Relaxed structures from a DFT study of an adlayer of CH on Rh(211)

They can include metastable forms and reference structures, such as a clean host or a free molecule. Learned potentials proposed many of the starting structures, and made any amorphous part.

A slab (C12H12Rh72), relaxed in rev-vdW-DF2 with the first 36 atoms held:
96
Lattice="10.4379 0 0 -2.0876 10.227 0 0 0 25" pbc="T T F"
Rh 9.394 0.852 6
Rh 7.307 2.557 6
Rh 5.219 4.261 6
Rh 3.131 5.966 6
Rh 1.044 7.67 6
Rh -1.044 9.375 6
Rh 3.479 0 6.778
Rh 1.392 1.704 6.778
Rh -0.696 3.409 6.778
Rh 7.654 5.114 6.778
Rh 5.567 6.818 6.778
Rh 3.479 8.523 6.778
Rh 5.915 0.852 7.556
Rh 3.827 2.557 7.556
Rh 1.74 4.261 7.556
Rh -0.348 5.966 7.556
Rh 8.002 7.67 7.556
Rh 5.915 9.375 7.556
Rh 0 0 8.334
Rh 8.35 1.704 8.334
Rh 6.263 3.409 8.334
Rh 4.175 5.114 8.334
Rh 2.088 6.818 8.334
Rh 0 8.523 8.334
Rh 2.436 0.852 9.112
Rh 0.348 2.557 9.112
Rh 8.698 4.261 9.112
Rh 6.611 5.966 9.112
Rh 4.523 7.67 9.112
Rh 2.436 9.375 9.112
Rh 6.959 0 9.89
Rh 4.871 1.704 9.89
Rh 2.783 3.409 9.89
Rh 0.696 5.114 9.89
Rh -1.392 6.818 9.89
Rh 6.959 8.523 9.89
Rh 7.308 2.558 10.624
Rh 3.133 5.967 10.624
Rh -1.043 9.376 10.624
Rh 9.381 0.836 10.659
Rh 5.206 4.245 10.66
Rh 1.031 7.654 10.659
Rh 1.388 1.696 11.422
Rh 9.735 3.403 11.422
Rh 7.65 5.105 11.422
Rh 5.559 6.812 11.422
Rh 3.475 8.514 11.422
Rh 1.384 10.221 11.422
Rh 5.931 0.871 12.166
Rh 3.805 2.53 12.182
Rh 1.755 4.28 12.166
Rh -0.37 5.939 12.182
Rh 8.018 7.689 12.166
Rh 5.893 9.348 12.182
Rh 8.323 1.689 13.145
Rh 6.253 3.38 13.145
Rh 4.148 5.098 13.145
Rh 2.078 6.788 13.145
Rh -0.027 8.507 13.145
Rh 8.34 10.198 13.145
Rh 2.452 0.872 13.797
Rh 0.328 2.533 13.817
Rh 8.715 4.281 13.797
Rh 6.591 5.941 13.817
Rh 4.54 7.69 13.797
Rh 2.416 9.351 13.817
C 9.626 1.136 14.552
C 6.986 2.164 14.632
C 5.451 4.545 14.552
C 2.811 5.573 14.632
C 1.276 7.954 14.552
C -1.364 8.982 14.631
Rh 4.875 1.651 14.663
Rh 2.73 3.401 14.663
Rh 0.7 5.06 14.663
Rh 8.993 6.811 14.662
Rh 6.962 8.469 14.662
Rh 4.818 10.22 14.662
C 3.078 1.639 15.504
C 0.946 3.29 15.533
C 9.341 5.048 15.504
C 7.209 6.699 15.533
C 5.166 8.458 15.504
C 3.034 10.108 15.533
H 9.482 0.96 15.626
H 7.34 2.598 15.583
H 5.308 4.369 15.627
H 3.165 6.007 15.583
H 1.132 7.778 15.626
H -1.01 9.416 15.583
H 2.754 1.242 16.479
H 0.65 2.927 16.53
H 9.017 4.651 16.479
H 6.913 6.336 16.53
H 4.843 8.06 16.479
H 2.738 9.745 16.53

A slab (C12H12Rh72), relaxed in rev-vdW-DF2 with the first 36 atoms held:
96
Lattice="10.4379 0 0 -2.0876 10.227 0 0 0 25" pbc="T T F"
Rh 9.394 0.852 6
Rh 7.307 2.557 6
Rh 5.219 4.261 6
Rh 3.131 5.966 6
Rh 1.044 7.67 6
Rh -1.044 9.375 6
Rh 3.479 0 6.778
Rh 1.392 1.704 6.778
Rh -0.696 3.409 6.778
Rh 7.654 5.114 6.778
Rh 5.567 6.818 6.778
Rh 3.479 8.523 6.778
Rh 5.915 0.852 7.556
Rh 3.827 2.557 7.556
Rh 1.74 4.261 7.556
Rh -0.348 5.966 7.556
Rh 8.002 7.67 7.556
Rh 5.915 9.375 7.556
Rh 0 0 8.334
Rh 8.35 1.704 8.334
Rh 6.263 3.409 8.334
Rh 4.175 5.114 8.334
Rh 2.088 6.818 8.334
Rh 0 8.523 8.334
Rh 2.436 0.852 9.112
Rh 0.348 2.557 9.112
Rh 8.698 4.261 9.112
Rh 6.611 5.966 9.112
Rh 4.523 7.67 9.112
Rh 2.436 9.375 9.112
Rh 6.959 0 9.89
Rh 4.871 1.704 9.89
Rh 2.783 3.409 9.89
Rh 0.696 5.114 9.89
Rh -1.392 6.818 9.89
Rh 6.959 8.523 9.89
Rh 9.399 0.857 10.637
Rh 7.292 2.542 10.645
Rh 5.22 4.264 10.633
Rh 3.136 5.972 10.64
Rh 1.03 7.652 10.639
Rh -1.056 9.357 10.66
Rh 1.393 1.707 11.424
Rh 9.741 3.403 11.42
Rh 7.637 5.097 11.416
Rh 5.562 6.814 11.425
Rh 3.473 8.514 11.42
Rh 1.384 10.217 11.417
Rh 5.906 0.834 12.164
Rh 3.827 2.57 12.158
Rh 1.74 4.261 12.166
Rh -0.353 5.957 12.175
Rh 7.979 7.652 12.192
Rh 5.928 9.379 12.17
Rh 8.328 1.689 13.134
Rh 4.16 5.102 13.145
Rh -0.005 8.477 13.147
Rh 6.242 3.397 13.152
Rh 2.072 6.8 13.157
Rh 8.317 10.189 13.154
Rh 2.429 0.806 13.84
Rh 0.344 2.561 13.839
Rh 8.666 4.249 13.774
Rh 6.631 5.954 13.794
Rh 4.521 7.689 13.83
Rh 2.43 9.388 13.785
C 9.626 1.159 14.56
C 7.034 2.175 14.627
Rh 2.795 3.342 14.649
C 4.879 3.921 14.629
C 3.395 6.291 14.563
C 0.73 7.255 14.642
Rh 6.905 8.475 14.639
C -0.819 9.62 14.564
Rh 6.899 0.017 14.661
Rh 4.874 1.72 14.678
Rh 0.645 5.088 14.656
Rh 9.053 6.763 14.67
C 3.058 1.583 15.536
C 1.018 3.358 15.54
C 9.275 4.968 15.488
C 7.248 6.74 15.503
C 5.166 8.499 15.547
C 3.018 10.119 15.496
H 9.469 0.99 15.635
H 7.369 2.608 15.584
H 5.244 4.338 15.584
H 3.237 6.089 15.632
H 1.081 7.694 15.593
H -0.946 9.45 15.643
H 2.777 1.23 16.54
H 0.728 2.996 16.539
H 8.951 4.568 16.463
H 6.921 6.343 16.478
H 4.864 8.144 16.545
H 2.696 9.727 16.475

A slab (C12H12Rh72), relaxed in rev-vdW-DF2 with the first 36 atoms held:
96
Lattice="10.4379 0 0 -2.0876 10.227 0 0 0 25" pbc="T T F"
Rh 9.394 0.852 6
Rh 7.307 2.557 6
Rh 5.219 4.261 6
Rh 3.131 5.966 6
Rh 1.044 7.67 6
Rh -1.044 9.375 6
Rh 3.479 0 6.778
Rh 1.392 1.704 6.778
Rh -0.696 3.409 6.778
Rh 7.654 5.114 6.778
Rh 5.567 6.818 6.778
Rh 3.479 8.523 6.778
Rh 5.915 0.852 7.556
Rh 3.827 2.557 7.556
Rh 1.74 4.261 7.556
Rh -0.348 5.966 7.556
Rh 8.002 7.67 7.556
Rh 5.915 9.375 7.556
Rh 0 0 8.334
Rh 8.35 1.704 8.334
Rh 6.263 3.409 8.334
Rh 4.175 5.114 8.334
Rh 2.088 6.818 8.334
Rh 0 8.523 8.334
Rh 2.436 0.852 9.112
Rh 0.348 2.557 9.112
Rh 8.698 4.261 9.112
Rh 6.611 5.966 9.112
Rh 4.523 7.67 9.112
Rh 2.436 9.375 9.112
Rh 6.959 0 9.89
Rh 4.871 1.704 9.89
Rh 2.783 3.409 9.89
Rh 0.696 5.114 9.89
Rh -1.392 6.818 9.89
Rh 6.959 8.523 9.89
Rh 7.311 2.56 10.627
Rh 5.207 4.246 10.648
Rh 3.134 5.97 10.627
Rh -1.058 9.358 10.64
Rh 9.383 0.834 10.66
Rh 1.028 7.656 10.66
Rh 1.388 1.695 11.42
Rh 9.738 3.404 11.425
Rh 7.646 5.098 11.424
Rh 5.553 6.807 11.424
Rh 3.475 8.518 11.425
Rh 1.383 10.221 11.42
Rh 5.935 0.864 12.155
Rh 3.815 2.542 12.16
Rh 1.747 4.283 12.155
Rh -0.369 5.942 12.183
Rh 7.998 7.665 12.18
Rh 5.896 9.349 12.183
Rh 8.35 1.686 13.134
Rh 6.272 3.395 13.135
Rh 4.16 5.119 13.135
Rh 2.07 6.814 13.134
Rh -0.026 8.518 13.153
Rh 8.351 10.201 13.153
Rh 2.465 0.888 13.808
Rh 0.367 2.55 13.832
Rh 8.711 4.288 13.804
Rh 6.586 5.935 13.789
Rh 4.547 7.688 13.804
Rh 2.425 9.392 13.832
C 9.658 1.159 14.554
C 7.061 2.179 14.618
C 4.98 3.969 14.609
C 2.81 5.65 14.618
C 1.292 7.99 14.554
C -1.365 8.981 14.643
Rh 6.897 0.022 14.662
Rh 4.894 1.753 14.686
Rh 2.827 3.441 14.686
Rh 0.73 5.058 14.662
Rh 8.999 6.808 14.667
Rh 6.958 8.474 14.667
C 3.065 1.624 15.505
C 1.002 3.301 15.539
C 9.363 5.052 15.504
C 7.195 6.682 15.494
C 5.165 8.479 15.504
C 3.034 10.165 15.538
H 9.496 0.973 15.624
H 7.402 2.624 15.57
H 5.313 4.376 15.577
H 3.178 6.072 15.57
H 1.143 7.793 15.624
H -1.01 9.415 15.595
H 2.754 1.243 16.491
H 0.726 2.943 16.543
H 9.051 4.657 16.484
H 6.879 6.295 16.477
H 4.841 8.095 16.484
H 2.738 9.823 16.542

A slab (C14H14Rh72), relaxed in rev-vdW-DF2 with the first 36 atoms held:
100
Lattice="10.4379 0 0 -2.0876 10.227 0 0 0 25" pbc="T T F"
Rh 9.394 0.852 6
Rh 7.307 2.557 6
Rh 5.219 4.261 6
Rh 3.131 5.966 6
Rh 1.044 7.67 6
Rh -1.044 9.375 6
Rh 3.479 0 6.778
Rh 1.392 1.704 6.778
Rh -0.696 3.409 6.778
Rh 7.654 5.114 6.778
Rh 5.567 6.818 6.778
Rh 3.479 8.523 6.778
Rh 5.915 0.852 7.556
Rh 3.827 2.557 7.556
Rh 1.74 4.261 7.556
Rh -0.348 5.966 7.556
Rh 8.002 7.67 7.556
Rh 5.915 9.375 7.556
Rh 0 0 8.334
Rh 8.35 1.704 8.334
Rh 6.263 3.409 8.334
Rh 4.175 5.114 8.334
Rh 2.088 6.818 8.334
Rh 0 8.523 8.334
Rh 2.436 0.852 9.112
Rh 0.348 2.557 9.112
Rh 8.698 4.261 9.112
Rh 6.611 5.966 9.112
Rh 4.523 7.67 9.112
Rh 2.436 9.375 9.112
Rh 6.959 0 9.89
Rh 4.871 1.704 9.89
Rh 2.783 3.409 9.89
Rh 0.696 5.114 9.89
Rh -1.392 6.818 9.89
Rh 6.959 8.523 9.89
Rh 9.402 0.848 10.647
Rh 7.307 2.554 10.641
Rh 5.216 4.262 10.641
Rh 3.125 5.973 10.647
Rh 1.037 7.66 10.672
Rh -1.052 9.366 10.672
Rh 1.398 1.696 11.401
Rh 9.732 3.403 11.406
Rh 7.641 5.097 11.424
Rh 5.563 6.807 11.406
Rh 3.47 8.527 11.401
Rh 1.381 10.214 11.428
Rh 5.905 0.836 12.182
Rh 3.813 2.543 12.182
Rh 1.755 4.262 12.218
Rh -0.346 5.954 12.237
Rh 7.99 7.669 12.237
Rh 5.912 9.39 12.218
Rh 8.31 1.754 13.004
Rh 4.232 5.084 13.004
Rh 6.242 3.384 13.129
Rh 2.08 6.745 13.054
Rh -0.051 8.46 13.059
Rh 8.28 10.205 13.054
Rh 0.32 2.613 13.759
Rh 4.584 7.654 13.759
Rh 2.379 0.849 13.882
Rh 8.748 4.335 13.853
Rh 6.673 6.029 13.853
Rh 2.443 9.318 13.882
C 7.114 2.186 14.587
C 4.894 3.998 14.587
Rh 6.976 0.136 14.723
C 0.53 0.895 14.685
Rh 4.878 1.712 14.679
Rh 2.913 3.453 14.724
C 2.859 7.516 14.685
C 0.622 9.285 14.706
Rh 0.801 5.104 14.921
Rh 6.928 8.623 14.921
Rh -1.319 6.908 14.954
C -0.469 3.597 15.257
C 7.879 5.388 15.281
C 5.705 7.078 15.257
H 7.424 2.682 15.519
H 5.318 4.402 15.519
C 3.088 1.688 15.582
C 3.124 10.181 15.582
H 0.324 0.702 15.747
H 2.712 7.275 15.747
H 0.456 9.081 15.77
C 2.292 4.656 16.014
C 6.193 9.997 16.011
C 0.132 6.453 16.077
C 8.383 8.236 16.078
H 9.684 3.247 16.264
H 7.596 5.043 16.291
H 5.419 6.728 16.263
H 2.816 1.335 16.589
H 2.834 9.844 16.589
H 8.594 0.236 16.965
H 2.683 5.052 16.97
H 0.486 6.852 17.047
H -1.737 8.661 17.05

A slab (C14H14Rh72), relaxed in rev-vdW-DF2 with the first 36 atoms held:
100
Lattice="10.4379 0 0 -2.0876 10.227 0 0 0 25" pbc="T T F"
Rh 9.394 0.852 6
Rh 7.307 2.557 6
Rh 5.219 4.261 6
Rh 3.131 5.966 6
Rh 1.044 7.67 6
Rh -1.044 9.375 6
Rh 3.479 0 6.778
Rh 1.392 1.704 6.778
Rh -0.696 3.409 6.778
Rh 7.654 5.114 6.778
Rh 5.567 6.818 6.778
Rh 3.479 8.523 6.778
Rh 5.915 0.852 7.556
Rh 3.827 2.557 7.556
Rh 1.74 4.261 7.556
Rh -0.348 5.966 7.556
Rh 8.002 7.67 7.556
Rh 5.915 9.375 7.556
Rh 0 0 8.334
Rh 8.35 1.704 8.334
Rh 6.263 3.409 8.334
Rh 4.175 5.114 8.334
Rh 2.088 6.818 8.334
Rh 0 8.523 8.334
Rh 2.436 0.852 9.112
Rh 0.348 2.557 9.112
Rh 8.698 4.261 9.112
Rh 6.611 5.966 9.112
Rh 4.523 7.67 9.112
Rh 2.436 9.375 9.112
Rh 6.959 0 9.89
Rh 4.871 1.704 9.89
Rh 2.783 3.409 9.89
Rh 0.696 5.114 9.89
Rh -1.392 6.818 9.89
Rh 6.959 8.523 9.89
Rh 9.403 0.86 10.633
Rh 7.312 2.567 10.633
Rh 5.21 4.251 10.653
Rh 3.123 5.954 10.675
Rh 1.034 7.659 10.675
Rh -1.052 9.364 10.652
Rh 1.384 1.685 11.408
Rh 9.736 3.402 11.415
Rh 7.637 5.102 11.408
Rh 5.557 6.809 11.409
Rh 3.479 8.522 11.408
Rh 1.385 10.215 11.409
Rh 5.925 0.868 12.158
Rh 3.81 2.556 12.183
Rh 1.712 4.248 12.202
Rh -0.356 5.936 12.202
Rh 8.005 7.653 12.183
Rh 5.929 9.388 12.157
Rh 0.014 0.013 13.076
Rh 8.378 1.738 13.064
Rh 6.272 3.425 13.076
Rh 4.156 5.059 13.143
Rh -0.05 8.492 13.143
Rh 2.037 6.755 13.179
Rh 2.457 0.877 13.835
Rh 0.385 2.596 13.849
Rh 8.729 4.306 13.849
Rh 6.631 5.992 13.835
Rh 4.553 7.694 13.883
Rh 2.453 9.408 13.883
C 3.395 6.242 14.53
C 1.262 7.983 14.53
Rh 7.025 0.082 14.606
C 9.057 0.425 14.578
Rh 4.905 1.783 14.626
C 6.955 2.141 14.578
Rh 7.029 8.572 14.626
C 4.829 3.832 14.665
C -1.386 8.907 14.665
Rh 2.762 3.4 14.823
Rh 9.042 6.795 14.823
Rh 0.7 5.119 15.084
C 3.724 0.363 15.28
C 1.568 1.87 15.274
C -0.553 3.583 15.279
C 7.781 5.319 15.274
C 5.874 7.13 15.28
C 3.784 8.895 15.293
H 9.43 0.886 15.509
H 7.332 2.599 15.509
H 5.269 4.283 15.569
H 3.309 6.091 15.608
H 1.13 7.869 15.608
H -1.032 9.428 15.569
H 3.49 0.098 16.324
H 1.294 1.524 16.285
H 9.565 3.191 16.26
C 1.97 4.313 16.265
H 7.497 4.981 16.285
C -0.344 6.2 16.265
H 5.661 6.848 16.324
H 3.57 8.633 16.342
H 1.979 4.141 17.358
H -0.516 6.172 17.358

A slab (C14H14Rh72), relaxed in rev-vdW-DF2 with the first 36 atoms held:
100
Lattice="10.4379 0 0 -2.0876 10.227 0 0 0 25" pbc="T T F"
Rh 9.394 0.852 6
Rh 7.307 2.557 6
Rh 5.219 4.261 6
Rh 3.131 5.966 6
Rh 1.044 7.67 6
Rh -1.044 9.375 6
Rh 3.479 0 6.778
Rh 1.392 1.704 6.778
Rh -0.696 3.409 6.778
Rh 7.654 5.114 6.778
Rh 5.567 6.818 6.778
Rh 3.479 8.523 6.778
Rh 5.915 0.852 7.556
Rh 3.827 2.557 7.556
Rh 1.74 4.261 7.556
Rh -0.348 5.966 7.556
Rh 8.002 7.67 7.556
Rh 5.915 9.375 7.556
Rh 0 0 8.334
Rh 8.35 1.704 8.334
Rh 6.263 3.409 8.334
Rh 4.175 5.114 8.334
Rh 2.088 6.818 8.334
Rh 0 8.523 8.334
Rh 2.436 0.852 9.112
Rh 0.348 2.557 9.112
Rh 8.698 4.261 9.112
Rh 6.611 5.966 9.112
Rh 4.523 7.67 9.112
Rh 2.436 9.375 9.112
Rh 6.959 0 9.89
Rh 4.871 1.704 9.89
Rh 2.783 3.409 9.89
Rh 0.696 5.114 9.89
Rh -1.392 6.818 9.89
Rh 6.959 8.523 9.89
Rh 9.399 0.858 10.659
Rh 7.295 2.55 10.654
Rh 5.215 4.248 10.654
Rh 3.136 5.972 10.659
Rh 1.032 7.664 10.655
Rh -1.048 9.362 10.654
Rh 1.392 1.696 11.413
Rh 9.734 3.408 11.412
Rh 7.638 5.093 11.412
Rh 5.567 6.809 11.412
Rh 3.471 8.521 11.413
Rh 1.375 10.207 11.412
Rh 5.915 0.84 12.185
Rh 3.815 2.554 12.185
Rh 1.741 4.262 12.175
Rh -0.348 5.953 12.185
Rh 7.99 7.668 12.185
Rh 5.916 9.376 12.175
Rh 8.309 1.7 13.117
Rh 6.266 3.414 13.098
Rh 4.179 5.073 13.117
Rh 2.046 6.814 13.117
Rh 0.004 8.526 13.098
Rh 8.355 10.185 13.117
Rh 2.481 0.878 13.849
Rh 8.715 4.311 13.849
Rh 6.656 5.993 13.849
Rh 2.453 9.424 13.848
Rh 0.38 2.595 13.895
Rh 4.555 7.709 13.895
C 9.629 1.139 14.47
C 3.366 6.253 14.47
Rh 4.912 1.755 14.649
Rh -1.351 6.868 14.65
C 6.962 2.111 14.663
C 4.852 3.834 14.662
C 0.698 7.224 14.664
C -1.412 8.947 14.664
Rh 7 0.022 14.812
Rh 2.797 3.454 14.811
Rh 0.737 5.135 14.813
Rh 6.972 8.568 14.813
C 3.728 0.305 15.28
C 1.654 1.917 15.297
C -0.54 3.708 15.297
C 7.903 5.418 15.28
C 5.829 7.031 15.297
C 3.635 8.822 15.297
H 9.502 0.984 15.542
H 3.238 6.097 15.541
H 7.317 2.63 15.568
H 5.288 4.287 15.567
H 1.054 7.743 15.568
H -0.974 9.399 15.569
C 1.849 4.394 16.164
C 6.023 9.508 16.165
H 3.51 0.036 16.327
H 1.393 1.57 16.311
H 9.61 3.382 16.311
H 7.684 5.15 16.327
H 5.568 6.682 16.311
H 3.346 8.496 16.311
H 1.649 4.147 17.224
H 5.821 9.261 17.225

A slab (C14H14Rh72), relaxed in rev-vdW-DF2 with the first 36 atoms held:
100
Lattice="10.4379 0 0 -2.0876 10.227 0 0 0 25" pbc="T T F"
Rh 9.394 0.852 6
Rh 7.307 2.557 6
Rh 5.219 4.261 6
Rh 3.131 5.966 6
Rh 1.044 7.67 6
Rh -1.044 9.375 6
Rh 3.479 0 6.778
Rh 1.392 1.704 6.778
Rh -0.696 3.409 6.778
Rh 7.654 5.114 6.778
Rh 5.567 6.818 6.778
Rh 3.479 8.523 6.778
Rh 5.915 0.852 7.556
Rh 3.827 2.557 7.556
Rh 1.74 4.261 7.556
Rh -0.348 5.966 7.556
Rh 8.002 7.67 7.556
Rh 5.915 9.375 7.556
Rh 0 0 8.334
Rh 8.35 1.704 8.334
Rh 6.263 3.409 8.334
Rh 4.175 5.114 8.334
Rh 2.088 6.818 8.334
Rh 0 8.523 8.334
Rh 2.436 0.852 9.112
Rh 0.348 2.557 9.112
Rh 8.698 4.261 9.112
Rh 6.611 5.966 9.112
Rh 4.523 7.67 9.112
Rh 2.436 9.375 9.112
Rh 6.959 0 9.89
Rh 4.871 1.704 9.89
Rh 2.783 3.409 9.89
Rh 0.696 5.114 9.89
Rh -1.392 6.818 9.89
Rh 6.959 8.523 9.89
Rh 1.046 7.676 10.634
Rh -1.045 9.374 10.631
Rh 9.389 0.853 10.652
Rh 7.293 2.547 10.681
Rh 5.2 4.252 10.686
Rh 3.141 5.962 10.655
Rh 1.37 1.686 11.416
Rh 9.738 3.405 11.413
Rh 7.634 5.101 11.418
Rh 5.559 6.802 11.381
Rh 3.461 8.509 11.399
Rh 1.369 10.215 11.404
Rh 5.896 0.814 12.204
Rh 3.814 2.533 12.196
Rh 1.759 4.259 12.175
Rh -0.349 5.965 12.155
Rh 7.997 7.698 12.161
Rh 5.913 9.374 12.181
Rh 2.085 6.822 13.091
Rh 0.006 8.535 13.064
Rh 8.334 10.2 13.13
Rh 8.28 1.633 13.179
Rh 6.182 3.347 13.188
Rh 4.223 5.168 13.289
Rh 4.544 7.806 13.724
Rh 2.445 0.856 13.844
Rh 6.716 6.046 13.787
Rh 2.437 9.397 13.838
Rh 0.34 2.558 13.905
Rh 8.663 4.272 13.905
C 9.609 1.103 14.541
C 7.497 2.831 14.555
Rh 0.691 5.149 14.596
C 2.668 5.474 14.648
Rh -1.339 6.888 14.619
C 0.687 7.238 14.577
C -1.409 8.946 14.638
Rh 2.814 3.398 14.66
C 4.85 3.653 14.742
Rh 7.002 8.502 14.699
C 5.079 6.265 14.773
Rh 4.864 1.595 14.862
Rh 4.886 10.16 15.09
C 3.623 8.638 15.242
C 3.574 0.149 15.286
C 1.655 1.963 15.296
C -0.45 3.745 15.313
C 7.858 5.52 15.297
H 1.071 7.684 15.511
H 9.514 0.93 15.615
H 7.377 2.683 15.631
H 2.935 5.979 15.591
H -1.003 9.384 15.564
H 5.251 4.103 15.662
H 4.902 6.076 15.844
H 3.314 8.191 16.203
C 6.105 9.128 16.183
C 5.906 0.956 16.305
H 1.437 1.668 16.335
H 7.601 5.241 16.332
H 1.189 10.021 16.287
H -0.66 3.485 16.363
H 6.081 8.752 17.224
H 5.661 0.823 17.376

A slab (C16H16Rh72), relaxed in rev-vdW-DF2 with the first 36 atoms held:
104
Lattice="10.4379 0 0 -2.0876 10.227 0 0 0 25" pbc="T T F"
Rh 9.394 0.852 6
Rh 7.307 2.557 6
Rh 5.219 4.261 6
Rh 3.131 5.966 6
Rh 1.044 7.67 6
Rh -1.044 9.375 6
Rh 3.479 0 6.778
Rh 1.392 1.704 6.778
Rh -0.696 3.409 6.778
Rh 7.654 5.114 6.778
Rh 5.567 6.818 6.778
Rh 3.479 8.523 6.778
Rh 5.915 0.852 7.556
Rh 3.827 2.557 7.556
Rh 1.74 4.261 7.556
Rh -0.348 5.966 7.556
Rh 8.002 7.67 7.556
Rh 5.915 9.375 7.556
Rh 0 0 8.334
Rh 8.35 1.704 8.334
Rh 6.263 3.409 8.334
Rh 4.175 5.114 8.334
Rh 2.088 6.818 8.334
Rh 0 8.523 8.334
Rh 2.436 0.852 9.112
Rh 0.348 2.557 9.112
Rh 8.698 4.261 9.112
Rh 6.611 5.966 9.112
Rh 4.523 7.67 9.112
Rh 2.436 9.375 9.112
Rh 6.959 0 9.89
Rh 4.871 1.704 9.89
Rh 2.783 3.409 9.89
Rh 0.696 5.114 9.89
Rh -1.392 6.818 9.89
Rh 6.959 8.523 9.89
Rh 9.401 0.853 10.659
Rh 7.306 2.564 10.659
Rh 5.206 4.245 10.661
Rh 3.138 5.967 10.659
Rh 1.044 7.677 10.659
Rh -1.057 9.359 10.661
Rh 1.386 1.693 11.404
Rh -0.693 3.412 11.408
Rh 7.645 5.106 11.404
Rh 5.562 6.807 11.404
Rh 3.482 8.525 11.408
Rh 1.382 10.22 11.404
Rh 5.929 0.844 12.189
Rh 3.814 2.541 12.204
Rh 1.729 4.273 12.188
Rh -0.334 5.958 12.188
Rh 7.99 7.654 12.204
Rh 5.904 9.387 12.189
Rh 8.321 1.668 13.146
Rh 6.209 3.382 13.134
Rh 4.159 5.054 13.134
Rh 2.057 6.781 13.146
Rh -0.055 8.495 13.134
Rh 8.335 10.169 13.134
Rh 2.454 0.875 13.79
Rh 6.63 5.988 13.79
Rh 0.408 2.615 13.882
Rh 8.744 4.332 13.882
Rh 4.582 7.726 13.881
Rh 2.479 9.444 13.881
C 9.672 1.145 14.493
C 7.538 2.887 14.493
C 3.408 6.257 14.494
C 1.274 7.999 14.494
C 4.87 3.834 14.73
C -1.393 8.947 14.73
Rh 4.866 1.737 14.789
Rh 2.816 3.412 14.791
Rh -1.396 6.85 14.791
Rh 6.991 8.524 14.788
Rh 7.008 0.06 15.058
Rh 0.748 5.177 15.065
C 3.622 0.299 15.277
C 1.656 1.903 15.278
C -0.479 3.675 15.323
C 7.797 5.412 15.277
C 5.831 7.017 15.277
C 3.695 8.787 15.322
H 9.607 1.033 15.579
H 7.442 2.801 15.579
H 5.288 4.344 15.611
H 3.341 6.143 15.58
H 1.176 7.911 15.58
H -0.977 9.459 15.611
C 6.079 1.297 16.165
C 2.132 4.495 16.177
C -0.198 6.397 16.176
C 6.318 9.624 16.165
H 1.383 1.531 16.279
H 9.633 3.275 16.297
H 7.486 5.071 16.278
H 5.56 6.645 16.279
H 3.37 8.389 16.298
H 1.224 10.186 16.279
H 6.165 1.621 17.221
H 2.411 4.612 17.243
H -0.139 6.694 17.243
H 6.617 9.772 17.221

A slab (C16H16Rh72), relaxed in rev-vdW-DF2 with the first 36 atoms held:
104
Lattice="10.4379 0 0 -2.0876 10.227 0 0 0 25" pbc="T T F"
Rh 9.394 0.852 6
Rh 7.307 2.557 6
Rh 5.219 4.261 6
Rh 3.131 5.966 6
Rh 1.044 7.67 6
Rh -1.044 9.375 6
Rh 3.479 0 6.778
Rh 1.392 1.704 6.778
Rh -0.696 3.409 6.778
Rh 7.654 5.114 6.778
Rh 5.567 6.818 6.778
Rh 3.479 8.523 6.778
Rh 5.915 0.852 7.556
Rh 3.827 2.557 7.556
Rh 1.74 4.261 7.556
Rh -0.348 5.966 7.556
Rh 8.002 7.67 7.556
Rh 5.915 9.375 7.556
Rh 0 0 8.334
Rh 8.35 1.704 8.334
Rh 6.263 3.409 8.334
Rh 4.175 5.114 8.334
Rh 2.088 6.818 8.334
Rh 0 8.523 8.334
Rh 2.436 0.852 9.112
Rh 0.348 2.557 9.112
Rh 8.698 4.261 9.112
Rh 6.611 5.966 9.112
Rh 4.523 7.67 9.112
Rh 2.436 9.375 9.112
Rh 6.959 0 9.89
Rh 4.871 1.704 9.89
Rh 2.783 3.409 9.89
Rh 0.696 5.114 9.89
Rh -1.392 6.818 9.89
Rh 6.959 8.523 9.89
Rh 7.306 2.564 10.637
Rh 5.227 4.262 10.637
Rh 9.397 0.855 10.658
Rh 3.133 5.969 10.658
Rh 1.031 7.659 10.679
Rh -1.053 9.36 10.679
Rh 3.48 0.001 11.403
Rh 1.395 1.699 11.401
Rh 9.736 3.404 11.41
Rh 7.644 5.101 11.408
Rh 5.563 6.811 11.41
Rh 3.473 8.525 11.401
Rh 5.931 0.864 12.176
Rh 3.835 2.575 12.176
Rh 1.734 4.259 12.185
Rh -0.365 5.94 12.214
Rh 7.981 7.648 12.214
Rh 5.914 9.368 12.185
Rh 8.313 1.709 13.102
Rh 6.288 3.44 13.081
Rh 4.187 5.078 13.102
Rh 2.028 6.737 13.161
Rh -0.085 8.418 13.191
Rh 8.283 10.152 13.161
Rh 2.442 0.844 13.848
Rh 8.759 4.341 13.834
Rh 6.676 6.041 13.834
Rh 2.426 9.379 13.848
Rh 0.381 2.597 13.872
Rh 4.556 7.711 13.872
C 9.597 1.165 14.489
C 3.397 6.227 14.488
C 1.267 7.93 14.546
C -0.834 9.646 14.546
Rh 4.923 1.768 14.589
C 6.961 2.136 14.632
C 4.876 3.838 14.632
Rh 6.976 0.049 14.758
Rh 2.828 3.436 14.758
Rh 0.759 5.115 15.103
Rh 9.025 6.792 15.144
Rh 6.948 8.584 15.103
C 3.769 0.355 15.273
C 1.652 1.951 15.288
C -0.538 3.644 15.289
C 7.776 5.262 15.272
C 5.766 7.019 15.288
C 3.669 8.827 15.288
H 7.309 2.648 15.543
H 5.308 4.282 15.543
H 9.466 1.069 15.568
H 3.329 6.079 15.567
H 1.215 7.849 15.632
H -0.903 9.579 15.632
C 2.047 4.303 16.243
H 7.426 4.834 16.227
C 5.895 9.684 16.243
H 3.539 0.073 16.313
H 1.378 1.615 16.302
H 9.544 3.258 16.259
H 5.458 6.594 16.259
H 3.395 8.492 16.302
C -0.135 6.174 16.392
C 8.164 7.92 16.392
H 2.077 4.128 17.336
H 5.717 9.68 17.336
H -0.039 6.286 17.489
H 8.255 8.037 17.488
